Relaxed crystal structures

InGaP2S8 (P222), relaxed in r2SCAN+rVV10:
{"group": "P222", "cell": {"a": 5.743, "b": 6.104, "c": 9.228}, "sites": [["In", "1a", 0, 0, 0], ["Ga", "1g", 0, 0.5, 0.5], ["P", "1c", 0, 0.5, 0], ["P", "1h", 0.5, 0.5, 0.5], ["S", "4u", 0.2103, 0.2975, 0.1236], ["S", "4u", 0.278, 0.299, 0.6149]]}

CaLaGa3OS6 (P21), relaxed in r2SCAN+rVV10:
{"group": "P2_1", "cell": {"a": 6.029, "b": 9.288, "c": 9.282, "beta": 90.05}, "sites": [["Ca", "2a", 0.0124, 0, 0.4054], ["La", "2a", 0.012, 0.3039, 0.1005], ["Ga", "2a", 0.4283, 0.0261, 0.1237], ["Ga", "2a", 0.429, 0.2802, 0.3776], ["Ga", "2a", 0.5003, 0.1546, 0.744], ["O", "2a", 0.282, 0.1587, 0.2438], ["S", "2a", 0.207, 0.7866, 0.6154], ["S", "2a", 0.2073, 0.5163, 0.8851], ["S", "2a", 0.2462, 0.2192, 0.5808], ["S", "2a", 0.2482, 0.4878, 0.3199], ["S", "2a", 0.2525, 0.0847, 0.9141], ["S", "2a", 0.2495, 0.8214, 0.1856]]}

Ag2GaAlS4 (I-4), relaxed in r2SCAN+rVV10:
{"group": "I-4", "cell": {"a": 5.723, "c": 10.297}, "sites": [["Ag", "2a", 0, 0, 0], ["Ag", "2c", 0, 0.5, 0.25], ["Ga", "2b", 0, 0, 0.5], ["Al", "2d", 0, 0.5, 0.75], ["S", "8g", 0.2089, 0.2514, 0.6261]]}
